Relaxed surfaces of VPdSi (Pnma)

Miller indices refer to the conventional cell with roughly a = 6.2 Å, b = 3.7 Å, c = 7.2 Å. A slab's termination, or an adsorbate's site, needn't be the most stable one. Unless it was free, the lattice is the bulk crystal's, which may come from another functional.

A (210) slab (20 Pd, 20 Si and 20 V atoms), relaxed in r2SCAN:
60
Lattice="7.2691 0 0 0 9.8103 0 0 0 25.3931" pbc="T T F"
Si 6.396 2.13 7.265
Si 4.508 7.035 7.265
V 4.992 4.491 7.616
V 5.912 9.396 7.616
Pd 4.12 1.751 7.803
Pd 6.783 6.656 7.803
Pd 0.438 3.992 8.028
Pd 3.197 8.897 8.028
V 1.241 1.278 8.427
Si 2.73 3.612 8.407
V 2.393 6.184 8.427
Si 0.904 8.517 8.407
Si 4.509 0.248 9.664
Si 6.395 5.154 9.663
V 5.98 2.556 9.838
V 4.924 7.461 9.838
Pd 4.105 4.706 10.212
Pd 6.799 9.611 10.212
Pd 3.163 2.094 10.422
Pd 0.472 6.999 10.422
V 1.316 4.248 10.717
V 2.319 9.153 10.717
Si 0.895 1.67 10.936
Si 2.739 6.575 10.936
Si 4.535 3.204 12.09
Si 6.368 8.11 12.09
V 4.913 0.623 12.227
V 5.99 5.528 12.227
Pd 6.813 2.812 12.573
Pd 4.09 7.717 12.573
Pd 0.456 0.165 12.82
Pd 3.179 5.07 12.82
V 2.356 2.353 13.166
V 1.279 7.258 13.166
Si 0.901 4.677 13.303
Si 2.734 9.583 13.303
Si 6.374 1.307 14.457
Si 4.53 6.212 14.457
V 4.95 3.634 14.676
V 5.953 8.539 14.676
Pd 4.106 0.883 14.971
Pd 6.797 5.788 14.971
Pd 0.47 3.176 15.181
Pd 3.164 8.081 15.181
V 1.289 0.42 15.555
V 2.345 5.326 15.555
Si 2.76 2.728 15.73
Si 0.875 7.633 15.73
V 6.028 1.698 16.967
Si 6.365 4.27 16.987
V 4.876 6.603 16.966
Si 4.539 9.175 16.986
Pd 4.072 3.89 17.365
Pd 6.831 8.795 17.365
Pd 3.149 1.226 17.59
Pd 0.486 6.131 17.59
V 1.357 3.391 17.777
V 2.277 8.296 17.777
Si 0.873 0.847 18.128
Si 2.761 5.752 18.128

A (112) slab (20 Pd, 20 Si and 20 V atoms), relaxed in r2SCAN:
60
Lattice="7.2416 0 0 -3.209 9.7459 0 0 0 25.5664" pbc="T T F"
Si -0.562 7.348 7.343
Si 2.247 4.918 7.387
Pd 0.961 9.254 7.356
Pd 1.561 2.714 7.89
V 4.332 6.67 7.898
V 6.138 1.681 8.026
Pd 4.261 3.811 7.98
V -0.33 4.828 8.209
Si 3.595 1.528 8.327
Si 3.122 8.858 8.338
V -1.658 9.412 8.411
Pd 1.632 6.87 8.512
Si 0.213 2.82 9.82
Si 4.885 5.201 9.803
Pd -0.85 7.142 9.788
V 2.336 4.535 10.041
V 1.066 9.316 10.131
Pd 6.916 0.486 10.319
Pd 2.265 1.617 10.381
V 4.934 2.581 10.45
V 3.677 7.365 10.552
Si 1.205 6.656 10.921
Si -1.458 9.065 10.997
Pd -0.312 4.743 11.068
Pd 4.345 4.991 12.121
Si 5.455 0.66 12.215
Si 2.846 3.091 12.158
V 0.348 2.353 12.472
V -0.942 7.092 12.647
Pd 1.751 8.109 12.687
V 2.96 0.491 12.918
Pd -2.943 9.22 12.877
V 1.669 5.23 13.093
Si 3.804 6.923 13.35
Pd 4.914 2.593 13.444
Si -0.828 4.492 13.407
Pd 2.33 2.84 14.497
Si 0.813 0.927 14.644
Si 0.266 8.264 14.568
V 5.583 0.218 15.014
V 4.325 5.002 15.114
Pd -0.247 5.967 15.183
Pd 2.343 7.098 15.245
V -2.258 8.013 15.433
V -0.319 3.048 15.524
Si 1.804 4.763 15.745
Pd 2.868 0.441 15.777
Si 4.374 2.383 15.761
Pd 0.385 0.713 17.053
Si -1.578 6.055 17.238
V 0.467 7.917 17.154
Si 2.928 8.471 17.227
V 2.348 2.755 17.356
V 3.121 5.903 17.539
Pd 4.998 3.772 17.585
V 4.927 0.913 17.666
Pd 0.456 4.87 17.675
Si 2.58 0.234 18.221
Si -0.23 2.666 18.178
Pd -2.153 8.075 18.209

A (100) slab (8 Pd, 8 Si and 8 V atoms), relaxed in r2SCAN:
24
Lattice="3.8211 0 0 0 7.2691 0 0 0 26.5012" pbc="T T F"
V 0.955 2.25 7.629
Pd 0.955 6.784 8.053
Si 2.866 0.857 8.493
Si 0.955 4.555 8.674
Pd 2.866 3.191 9.28
V 2.866 5.98 9.999
V 0.955 1.25 10.296
Pd 0.955 4.081 11.103
Si 2.866 2.731 11.687
Si 0.955 6.363 11.742
Pd 2.866 0.462 12.326
V 2.866 4.92 13.059
V 0.955 2.35 13.441
Pd 0.955 6.808 14.174
Si 2.866 0.907 14.757
Si 0.955 4.54 14.813
Pd 2.866 3.189 15.397
V 2.866 6.02 16.204
V 0.955 1.29 16.501
Pd 0.955 4.079 17.22
Si 2.866 2.715 17.826
Si 0.955 6.413 18.007
Pd 2.866 0.486 18.447
V 2.866 5.02 18.871

A (001) slab (8 Pd, 8 Si and 8 V atoms), relaxed in r2SCAN:
24
Lattice="3.8211 0 0 0 6.1514 0 0 0 28.0151" pbc="T T F"
V 2.866 5.993 7.484
Si 0.955 1.556 7.598
Pd 0.955 3.969 8.119
Pd 2.866 2.132 8.984
Si 2.866 4.49 9.484
V 0.955 0.175 9.815
V 0.955 3.283 10.953
Si 2.866 1.524 11.256
Pd 2.866 5.253 11.736
Pd 0.955 0.942 12.633
Si 0.955 4.678 13.112
V 2.866 2.91 13.461
V 2.866 5.985 14.554
Si 0.955 1.602 14.902
Pd 0.955 4.018 15.382
Pd 2.866 2.177 16.279
Si 2.866 4.6 16.759
V 0.955 0.208 17.061
V 0.955 3.252 18.2
Si 2.866 1.416 18.531
Pd 2.866 5.209 19.031
Pd 0.955 0.894 19.896
Si 0.955 4.633 20.416
V 2.866 2.919 20.532
